Relaxed structures from a DFT study of the asymmetric 78.6° tilt grain boundary about [110], (0 0 1)/(-7 7 2) in bcc Mo

They can include metastable forms and reference structures, such as a clean host or a free molecule. Learned potentials proposed many of the starting structures, and made any amorphous part.

A form of the boundary (Mo306), relaxed in r2SCAN:
306
Lattice="4.4559 0 0.0017 0 22.3902 0.0127 0.0128 0.2463 48.3496" pbc="T T T"
Mo 2.228 14.548 0.704
Mo 0 16.784 0.668
Mo 2.228 19.02 0.68
Mo 0.001 21.266 0.74
Mo 2.229 1.13 0.832
Mo 2.229 10.076 0.82
Mo 0 12.313 0.755
Mo 0.001 3.374 0.895
Mo 2.229 5.608 0.912
Mo 0 7.84 0.871
Mo 2.227 16.778 2.237
Mo 4.455 19.019 2.241
Mo 2.227 12.309 2.336
Mo 4.456 14.541 2.278
Mo 2.228 21.269 2.292
Mo 4.455 1.134 2.385
Mo 4.455 10.077 2.395
Mo 2.228 3.377 2.465
Mo 0 5.61 2.492
Mo 2.228 7.842 2.457
Mo 4.456 16.779 3.807
Mo 2.228 19.019 3.8
Mo 4.455 12.313 3.908
Mo 2.228 14.544 3.854
Mo 4.456 21.273 3.855
Mo 2.228 1.138 3.97
Mo 4.456 7.843 4.033
Mo 2.228 10.08 3.976
Mo 0.001 3.375 4.072
Mo 2.229 5.606 4.085
Mo 4.456 14.546 5.427
Mo 2.228 16.767 5.373
Mo 4.457 19.006 5.361
Mo 2.229 21.264 5.389
Mo 0.001 1.13 5.502
Mo 2.227 12.33 5.491
Mo 2.228 3.378 5.641
Mo 2.228 7.85 5.622
Mo 4.455 10.094 5.553
Mo 4.456 5.606 5.681
Mo 4.456 16.782 6.94
Mo 2.228 18.988 6.894
Mo 4.456 21.221 6.946
Mo 2.228 14.571 7.015
Mo 2.228 1.085 7.101
Mo 2.227 10.131 7.134
Mo 4.456 12.361 7.069
Mo 4.456 7.871 7.164
Mo 4.456 3.359 7.274
Mo 2.228 5.622 7.283
Mo 2.229 21.126 8.42
Mo 4.457 0.946 8.535
Mo 2.227 16.8 8.512
Mo 4.456 18.964 8.479
Mo 4.455 14.603 8.578
Mo 4.455 10.232 8.702
Mo 2.227 12.41 8.671
Mo 2.23 3.24 8.804
Mo 2.228 7.969 8.755
Mo 4.456 5.702 8.857
Mo 2.229 19.025 9.978
Mo 4.456 16.829 10.07
Mo 4.457 21.086 10.12
Mo 4.456 8.19 10.182
Mo 4.457 12.456 10.249
Mo 2.23 14.645 10.186
Mo 2.229 10.312 10.303
Mo 2.228 0.268 10.51
Mo 2.228 5.897 10.463
Mo 4.455 1.685 10.96
Mo 4.457 4.499 11.314
Mo 2.227 3.141 11.371
Mo 2.227 17.018 11.642
Mo 4.456 14.789 11.695
Mo 2.228 12.522 11.853
Mo 4.456 18.843 11.9
Mo 4.455 10.298 12.097
Mo 2.227 8.482 12.166
Mo 4.458 6.938 12.252
Mo 2.228 20.326 12.282
Mo 4.455 21.872 12.646
Mo 2.227 0.953 13.065
Mo 4.456 12.828 13.26
Mo 4.456 2.474 13.427
Mo 2.229 15.006 13.381
Mo 2.228 3.987 13.727
Mo 4.456 16.667 13.723
Mo 4.456 5.398 14.13
Mo 2.229 18.187 14.07
Mo 2.229 6.936 14.303
Mo 4.457 8.497 14.43
Mo 4.456 19.735 14.438
Mo 2.228 10.022 14.551
Mo 2.23 21.265 14.803
Mo 4.458 0.4 15.186
Mo 4.457 11.381 15.203
Mo 2.228 13.036 15.268
Mo 2.231 1.93 15.549
Mo 4.459 14.579 15.564
Mo 4.459 3.449 15.909
Mo 2.23 16.135 15.906
Mo 2.233 4.99 16.221
Mo 0.005 17.688 16.239
Mo 0.005 6.537 16.506
Mo 2.232 19.223 16.608
Mo 2.232 8.067 16.684
Mo 0.006 9.569 16.969
Mo 0.006 20.758 16.969
Mo 2.232 11.094 17.265
Mo 2.235 22.296 17.337
Mo 0.005 12.654 17.552
Mo 0.006 1.447 17.692
Mo 2.233 14.175 17.806
Mo 2.235 2.991 18.039
Mo 0.006 15.706 18.109
Mo 0.008 4.54 18.365
Mo 2.236 17.237 18.445
Mo 2.236 6.083 18.644
Mo 0.009 18.77 18.794
Mo 0.009 7.629 18.916
Mo 2.237 20.309 19.145
Mo 2.236 9.158 19.192
Mo 0.009 10.688 19.477
Mo 0.01 21.849 19.499
Mo 2.237 12.224 19.751
Mo 2.237 1.001 19.85
Mo 0.009 13.753 20.031
Mo 0.011 2.544 20.187
Mo 2.238 15.282 20.337
Mo 2.239 4.091 20.512
Mo 0.011 16.809 20.655
Mo 0.01 5.639 20.813
Mo 2.24 18.341 20.988
Mo 2.24 7.177 21.112
Mo 0.012 19.876 21.323
Mo 0.011 8.712 21.401
Mo 2.24 10.245 21.673
Mo 2.24 21.415 21.669
Mo 0.012 0.566 22.007
Mo 0.013 11.778 21.965
Mo 2.242 2.109 22.346
Mo 2.241 13.309 22.254
Mo 0.013 14.84 22.548
Mo 0.015 3.652 22.677
Mo 2.242 16.373 22.856
Mo 2.241 5.195 22.991
Mo 0.015 17.907 23.173
Mo 0.015 6.732 23.301
Mo 2.242 19.445 23.501
Mo 2.242 8.267 23.598
Mo 0.015 20.985 23.835
Mo 0.016 9.801 23.885
Mo 2.243 0.137 24.175
Mo 2.243 11.332 24.175
Mo 0.016 1.679 24.513
Mo 0.015 12.863 24.463
Mo 2.245 3.219 24.848
Mo 2.245 14.397 24.752
Mo 0.016 15.932 25.046
Mo 0.016 4.757 25.174
Mo 2.246 17.469 25.358
Mo 2.245 6.291 25.493
Mo 0.016 19.012 25.671
Mo 0.018 7.824 25.8
Mo 2.245 20.555 26.004
Mo 2.246 9.355 26.096
Mo 0.019 22.098 26.341
Mo 0.018 10.886 26.382
Mo 2.247 1.249 26.681
Mo 2.247 12.419 26.676
Mo 0.02 13.952 26.947
Mo 0.019 2.788 27.025
Mo 2.247 15.487 27.237
Mo 2.247 4.323 27.362
Mo 0.021 17.025 27.534
Mo 0.021 5.855 27.693
Mo 2.248 18.573 27.838
Mo 2.249 7.382 28.012
Mo 0.021 20.12 28.161
Mo 0.022 8.911 28.317
Mo 2.25 21.663 28.499
Mo 2.25 10.44 28.599
Mo 0.022 0.815 28.849
Mo 0.022 11.976 28.87
Mo 2.25 2.355 29.205
Mo 2.251 13.506 29.158
Mo 0.022 15.035 29.432
Mo 0.022 3.894 29.553
Mo 2.251 16.581 29.705
Mo 2.251 5.427 29.904
Mo 0.023 18.124 29.982
Mo 0.025 6.958 30.239
Mo 2.252 19.673 30.311
Mo 2.254 8.489 30.543
Mo 0.025 21.217 30.656
Mo 0.026 10.01 30.796
Mo 2.252 0.368 31.012
Mo 2.255 11.57 31.085
Mo 0.025 1.906 31.379
Mo 0.025 13.095 31.379
Mo 2.255 3.441 31.742
Mo 2.255 14.597 31.665
Mo 0.026 16.127 31.841
Mo 0.027 4.976 32.109
Mo 2.254 17.674 32.129
Mo 2.257 6.529 32.444
Mo 0.028 19.215 32.441
Mo 0.028 8.085 32.785
Mo 2.256 20.734 32.8
Mo 2.259 9.628 33.082
Mo 0.03 11.283 33.146
Mo 0.029 22.264 33.163
Mo 2.257 1.399 33.547
Mo 2.259 12.642 33.799
Mo 0.031 2.929 33.911
Mo 0.03 14.167 33.919
Mo 2.258 15.728 34.046
Mo 0.031 17.266 34.22
Mo 2.258 4.477 34.28
Mo 0.031 5.997 34.626
Mo 2.259 18.677 34.622
Mo 0.031 20.19 34.922
Mo 2.258 7.658 34.969
Mo 0.031 9.836 35.09
Mo 2.26 21.711 35.285
Mo 0.032 0.792 35.704
Mo 2.259 2.338 36.067
Mo 0.029 15.726 36.097
Mo 2.26 14.182 36.183
Mo 0.032 12.366 36.253
Mo 0.031 3.821 36.45
Mo 2.259 10.142 36.497
Mo 2.26 5.646 36.708
Mo 0.03 7.875 36.654
Mo 0.03 18.165 37.035
Mo 2.26 19.523 36.979
Mo 0.032 20.979 37.39
Mo 2.259 22.396 37.84
Mo 2.259 16.767 37.887
Mo 2.258 12.352 38.046
Mo 0.03 10.208 38.101
Mo 0.03 1.578 38.23
Mo 2.257 8.019 38.163
Mo 0.031 14.474 38.167
Mo 0.031 5.835 38.279
Mo 2.258 3.639 38.371
Mo 0.031 16.962 39.493
Mo 2.257 19.424 39.546
Mo 0.032 12.432 39.647
Mo 2.259 14.695 39.595
Mo 2.26 10.254 39.679
Mo 2.26 5.864 39.837
Mo 0.032 8.061 39.771
Mo 0.03 21.718 39.814
Mo 2.258 1.538 39.93
Mo 0.031 3.7 39.871
Mo 2.259 17.042 41.066
Mo 0.031 19.305 41.075
Mo 2.26 12.533 41.216
Mo 0.031 14.793 41.185
Mo 2.259 21.579 41.248
Mo 2.259 8.093 41.334
Mo 0.031 10.303 41.28
Mo 0.031 1.443 41.404
Mo 0.031 5.882 41.409
Mo 2.259 3.676 41.455
Mo 2.259 14.814 42.727
Mo 0.031 17.058 42.668
Mo 2.259 19.286 42.709
Mo 0.032 12.57 42.796
Mo 0.03 21.534 42.846
Mo 0.031 8.118 42.922
Mo 2.26 10.334 42.858
Mo 2.258 1.4 42.96
Mo 0.03 3.658 42.989
Mo 2.259 5.897 42.977
Mo 0.031 14.821 44.316
Mo 2.258 17.058 44.265
Mo 0.03 19.289 44.276
Mo 0.032 10.351 44.442
Mo 2.259 12.584 44.373
Mo 2.259 21.526 44.38
Mo 0.031 1.391 44.495
Mo 2.259 3.645 44.549
Mo 0.031 5.885 44.543
Mo 2.259 8.12 44.495
Mo 2.259 14.822 45.893
Mo 0.031 17.054 45.856
Mo 2.259 19.287 45.884
Mo 2.26 10.355 46.014
Mo 0.032 12.587 45.954
Mo 0.031 21.53 45.964
Mo 2.259 1.395 46.058
Mo 0.032 3.645 46.109
Mo 2.259 5.886 46.112
Mo 0.031 8.123 46.071
Mo 2.258 17.056 47.438
Mo 2.258 12.588 47.53
Mo 0.031 14.824 47.477
Mo 0.03 19.29 47.453
Mo 2.258 21.534 47.517
Mo 0.031 1.398 47.608
Mo 2.259 8.116 47.646
Mo 0.031 10.351 47.593
Mo 2.259 3.644 47.67
Mo 0.031 5.88 47.68
